Relaxed surfaces of Li2PdCl6 (Pnnm)

Miller indices refer to the conventional cell with roughly a = 5.7 Å, b = 6.1 Å, c = 10.2 Å. A slab's termination, or an adsorbate's site, needn't be the most stable one. Unless it was free, the lattice is the bulk crystal's, which may come from another functional.

A (101) slab (36 Cl, 12 Li and 6 Pd atoms), relaxed in r2SCAN+rVV10 with the first 18 atoms held:
54
Lattice="6.1207 0 0 0 11.7487 0 0 0 28.0909" pbc="T T F"
Cl 1.017 2.605 12.135
Cl 2.044 8.479 12.135
Cl 4.243 4.053 12.877
Cl 4.938 9.927 12.877
Li 3.06 1.84 13.175
Li 0 7.715 13.175
Cl 1.017 5.446 13.718
Cl 2.044 11.321 13.718
Pd 0 3.402 14.045
Pd 3.06 9.276 14.045
Cl 5.104 1.358 14.373
Cl 4.077 7.232 14.373
Li 3.06 4.964 14.915
Li 0 10.838 14.915
Cl 1.878 2.751 15.214
Cl 1.182 8.626 15.214
Cl 5.104 4.199 15.956
Cl 4.077 10.074 15.956
Cl 0.976 5.164 7.07
Cl 2.084 11.038 7.07
Cl 4.944 0.837 7.697
Cl 4.237 6.711 7.697
Li 3.014 4.609 8.286
Li 0.047 10.484 8.286
Cl 2.024 2.29 8.387
Cl 1.036 8.164 8.387
Pd 3.057 0.266 8.934
Pd 0.003 6.14 8.934
Cl 5.079 4.12 9.445
Cl 4.102 9.994 9.445
Li 0.028 1.89 9.763
Li 3.033 7.764 9.763
Cl 1.876 5.572 10.196
Cl 1.184 11.447 10.196
Cl 4.053 1.237 10.817
Cl 5.128 7.112 10.817
Cl 2.068 5.567 17.274
Cl 0.992 11.441 17.274
Cl 4.245 1.232 17.895
Cl 4.936 7.106 17.895
Li 6.093 4.914 18.328
Li 3.088 10.789 18.328
Cl 1.041 2.684 18.646
Cl 2.019 8.559 18.646
Pd 6.118 0.664 19.157
Pd 3.063 6.538 19.157
Cl 4.096 4.514 19.704
Cl 5.085 10.389 19.704
Li 3.107 2.195 19.805
Li 6.074 8.069 19.805
Cl 1.884 0.093 20.394
Cl 1.176 5.967 20.394
Cl 5.145 1.64 21.021
Cl 4.036 7.514 21.021

A (100) slab (24 Cl, 8 Li and 4 Pd atoms), relaxed in r2SCAN+rVV10 with the first 12 atoms held:
36
Lattice="6.1207 0 0 0 10.2638 0 0 0 25.5306" pbc="T T F"
Li 0 3.344 11.336
Pd 3.06 5.132 11.336
Li 0 6.92 11.336
Cl 4.077 3.506 12.617
Cl 4.077 6.758 12.617
Cl 1.182 5.132 12.673
Cl 4.243 0 12.857
Cl 1.017 1.626 12.913
Cl 1.017 8.637 12.913
Pd 0 0 14.195
Li 3.06 1.788 14.195
Li 3.06 8.476 14.195
Cl 4.301 0 7.098
Cl 1.061 1.653 7.196
Cl 1.061 8.611 7.196
Pd 0.059 0 8.476
Li 3.061 1.659 8.54
Li 3.061 8.605 8.54
Cl 5.122 1.647 9.758
Cl 5.122 8.617 9.758
Cl 1.911 0 9.884
Cl 2.046 3.514 9.996
Cl 4.937 5.132 9.956
Cl 2.046 6.75 9.996
Cl 5.107 1.618 15.535
Cl 5.107 8.645 15.535
Cl 1.877 0 15.575
Cl 4.971 5.132 15.647
Cl 2.062 3.485 15.772
Cl 2.062 6.779 15.772
Li 0.001 3.473 16.991
Li 0.001 6.791 16.991
Pd 3.119 5.132 17.054
Cl 4.121 3.479 18.335
Cl 4.121 6.785 18.335
Cl 1.24 5.132 18.433

A (102) slab (36 Cl, 12 Li and 6 Pd atoms), relaxed in r2SCAN+rVV10 with the first 24 atoms held:
54
Lattice="6.1207 0 0 0 15.3654 0 0 0 27.9599" pbc="T T F"
Cl 2.044 10.196 11.47
Li 3.06 12.518 11.695
Cl 1.182 7.161 12.009
Cl 4.243 14.707 12.132
Li 0 9.351 12.446
Cl 5.104 11.672 12.671
Cl 2.044 3.769 12.869
Pd 0 13.712 13.025
Cl 4.077 8.289 13.182
Cl 1.017 0.386 13.38
Li 0 2.708 13.604
Cl 1.878 12.717 13.918
Cl 4.938 4.897 14.041
Li 3.06 14.906 14.356
Cl 4.077 1.862 14.58
Cl 1.017 9.324 14.778
Pd 3.06 3.902 14.935
Cl 5.104 13.845 15.091
Cl 2.044 5.942 15.289
Li 3.06 8.263 15.514
Cl 1.182 2.907 15.828
Cl 4.243 10.452 15.951
Li 0 5.096 16.265
Cl 5.104 7.417 16.49
Cl 1.056 2.406 6.971
Li 3.093 1.67 7.992
Cl 4.309 3.701 8.097
Cl 5.105 0.593 8.707
Pd 0.03 2.642 9.044
Cl 2.075 8.007 8.986
Cl 1.086 4.716 9.314
Li 0.069 6.973 9.88
Cl 1.881 1.628 10.033
Cl 4.946 9.154 10.144
Li 3.034 3.858 10.499
Cl 4.108 6.095 10.736
Cl 0.988 13.547 10.922
Cl 5.131 2.844 11.143
Pd 3.065 8.148 11.079
Cl 2.071 14.77 16.817
Pd 0.005 9.466 16.881
Cl 4.049 4.067 17.038
Cl 1.047 11.519 17.223
Li 6.094 13.756 17.46
Cl 1.886 8.459 17.816
Cl 4.941 0.621 17.927
Li 3.129 10.641 18.079
Cl 4.146 12.898 18.646
Pd 3.09 14.971 18.916
Cl 5.136 9.607 18.974
Cl 2.045 1.655 19.253
Cl 1.248 13.913 19.863
Li 0.033 0.578 19.968
Cl 4.116 15.208 20.989

A (103) slab (48 Cl, 16 Li and 8 Pd atoms), relaxed in r2SCAN+rVV10 with the first 38 atoms held:
72
Lattice="6.1207 0 0 0 19.9884 0 0 0 30.13" pbc="T T F"
Pd 3.06 5.452 12.129
Pd 0 15.447 12.129
Cl 1.182 4.305 12.816
Cl 1.878 14.299 12.816
Cl 2.044 7.387 12.867
Cl 1.017 17.381 12.867
Cl 2.044 0.811 13.012
Cl 1.017 10.805 13.012
Li 3.06 9.623 13.531
Li 0 19.617 13.531
Li 0 6.37 13.663
Li 3.06 16.365 13.663
Cl 4.077 5.188 14.183
Cl 5.104 15.182 14.183
Cl 5.104 8.606 14.327
Cl 4.077 18.6 14.327
Cl 4.938 1.694 14.378
Cl 4.243 11.688 14.378
Pd 3.06 0.546 15.065
Pd 0 10.541 15.065
Cl 2.044 2.481 15.803
Cl 1.878 9.393 15.752
Cl 1.017 12.475 15.803
Cl 1.182 19.387 15.752
Cl 1.017 5.899 15.947
Cl 2.044 15.893 15.947
Li 3.06 4.717 16.467
Li 0 14.711 16.467
Li 0 1.464 16.599
Li 3.06 11.459 16.599
Cl 4.077 0.282 17.118
Cl 5.104 10.276 17.118
Cl 5.104 3.7 17.263
Cl 4.243 6.782 17.314
Cl 4.077 13.694 17.263
Cl 4.938 16.776 17.314
Pd 0 5.635 18.001
Pd 3.06 15.629 18.001
Cl 1.056 0.635 6.955
Li 3.092 19.711 7.821
Cl 4.31 1.691 8.314
Cl 5.101 18.509 8.302
Pd 0.028 0.464 9.034
Cl 1.087 2.443 9.702
Cl 1.876 19.261 9.809
Cl 2.077 5.714 10.037
Cl 1.016 15.68 10.04
Li 3.028 1.367 10.711
Li 0.059 4.534 10.694
Li 3.072 14.728 10.819
Cl 5.132 0.256 11.134
Cl 5.082 13.518 11.328
Cl 4.107 3.502 11.395
Cl 4.942 6.62 11.392
Cl 4.268 16.676 11.418
Cl 1.882 4.467 18.738
Cl 1.046 7.585 18.735
Cl 1.207 14.4 18.712
Cl 2.022 17.557 18.802
Cl 2.072 10.831 18.996
Li 0.012 16.347 19.311
Li 3.12 6.553 19.436
Li 6.088 9.72 19.419
Cl 5.137 5.373 20.093
Cl 4.076 15.396 20.09
Cl 4.937 11.815 20.321
Cl 4.147 8.644 20.428
Pd 3.089 10.624 21.096
Cl 1.249 9.396 21.816
Cl 2.041 12.566 21.828
Li 0.032 11.365 22.309
Cl 4.116 10.453 23.175

A (001) slab (24 Cl, 8 Li and 4 Pd atoms), relaxed in r2SCAN+rVV10:
36
Lattice="5.7173 0 0 0 6.1207 0 0 0 33.2513" pbc="T T F"
Cl 1.616 2.027 7.117
Cl 4.102 4.094 7.117
Li 2.859 0 7.354
Cl 4.262 1.204 8.82
Pd 2.859 3.06 8.788
Cl 1.455 4.917 8.82
Cl 1.579 2.023 10.45
Cl 4.139 4.098 10.45
Li 2.859 0 10.671
Li 0 3.06 12.191
Cl 4.42 1.022 12.38
Cl 1.297 5.098 12.38
Pd 0 0 14.025
Cl 1.351 1.894 14.021
Cl 4.366 4.227 14.021
Cl 4.422 1.017 15.673
Cl 1.295 5.103 15.673
Li 0 3.06 15.819
Li 2.859 0 17.432
Cl 1.564 2.043 17.579
Cl 4.154 4.078 17.579
Cl 4.21 1.167 19.23
Pd 2.859 3.06 19.226
Cl 1.508 4.954 19.23
Cl 1.561 2.038 20.871
Cl 4.156 4.083 20.871
Li 2.859 0 21.06
Li 0 3.06 22.58
Cl 4.437 1.038 22.802
Cl 1.28 5.083 22.802
Cl 1.404 1.856 24.431
Cl 4.314 4.264 24.431
Pd 0 0 24.463
Li 0 3.06 25.897
Cl 4.474 1.034 26.135
Cl 1.243 5.087 26.135

A (101) slab (60 Cl, 20 Li and 10 Pd atoms), relaxed in r2SCAN+rVV10 with the first 34 atoms held:
90
Lattice="6.1207 0 0 0 11.7487 0 0 0 38.0802" pbc="T T F"
Cl 5.104 1.358 14.373
Cl 4.077 7.232 14.373
Li 3.06 4.964 14.915
Li 0 10.838 14.915
Cl 1.878 2.751 15.214
Cl 1.182 8.626 15.214
Cl 5.104 4.199 15.956
Cl 4.077 10.074 15.956
Cl 2.044 5.697 17.129
Cl 1.017 11.571 17.129
Cl 4.243 1.271 17.872
Cl 4.938 7.145 17.872
Li 0 4.932 18.17
Li 3.06 10.807 18.17
Cl 1.017 2.664 18.712
Cl 2.044 8.538 18.712
Pd 0 0.62 19.04
Pd 3.06 6.494 19.04
Cl 4.077 4.45 19.368
Cl 5.104 10.324 19.368
Li 3.06 2.182 19.91
Li 0 8.056 19.91
Cl 1.182 5.843 20.208
Cl 1.878 11.718 20.208
Cl 5.104 1.417 20.951
Cl 4.077 7.291 20.951
Cl 2.044 2.915 22.124
Cl 1.017 8.789 22.124
Cl 4.938 4.363 22.867
Cl 4.243 10.237 22.867
Li 0 2.15 23.165
Li 3.06 8.024 23.165
Cl 2.044 5.756 23.707
Cl 1.017 11.631 23.707
Cl 0.977 5.172 7.032
Cl 2.083 11.047 7.032
Cl 4.947 0.844 7.658
Cl 4.234 6.719 7.658
Li 3.013 4.618 8.247
Li 0.047 10.492 8.247
Cl 2.027 2.298 8.349
Cl 1.033 8.172 8.349
Pd 3.059 0.274 8.895
Pd 0.001 6.148 8.895
Cl 5.079 4.126 9.401
Cl 4.102 10 9.401
Li 0.028 1.895 9.718
Li 3.032 7.769 9.718
Cl 1.875 5.58 10.156
Cl 1.186 11.454 10.156
Cl 4.057 1.244 10.778
Cl 5.124 7.118 10.778
Cl 1.016 2.596 12.082
Cl 2.045 8.47 12.082
Cl 4.229 4.08 12.84
Cl 4.952 9.954 12.84
Li 3.071 1.85 13.138
Li 6.11 7.725 13.138
Cl 1.03 5.475 13.673
Cl 2.031 11.35 13.673
Pd 0.002 3.415 14.016
Pd 3.058 9.29 14.016
Pd 3.063 3.699 24.065
Pd 6.118 9.573 24.065
Cl 4.09 1.639 24.408
Cl 5.091 7.513 24.408
Li 0.011 5.263 24.942
Li 3.05 11.138 24.942
Cl 1.169 3.034 25.241
Cl 1.892 8.909 25.241
Cl 4.076 4.518 25.998
Cl 5.105 10.393 25.998
Cl 0.997 5.87 27.303
Cl 2.063 11.744 27.303
Cl 4.935 1.534 27.924
Cl 4.246 7.409 27.924
Li 3.089 5.219 28.362
Li 6.092 11.093 28.362
Cl 2.019 2.988 28.679
Cl 1.041 8.863 28.679
Pd 3.062 0.966 29.185
Pd 6.119 6.84 29.185
Cl 5.087 4.816 29.731
Cl 4.094 10.69 29.731
Li 6.073 2.496 29.833
Li 3.108 8.37 29.833
Cl 1.174 0.395 30.422
Cl 1.886 6.269 30.422
Cl 4.037 1.942 31.048
Cl 5.144 7.816 31.048
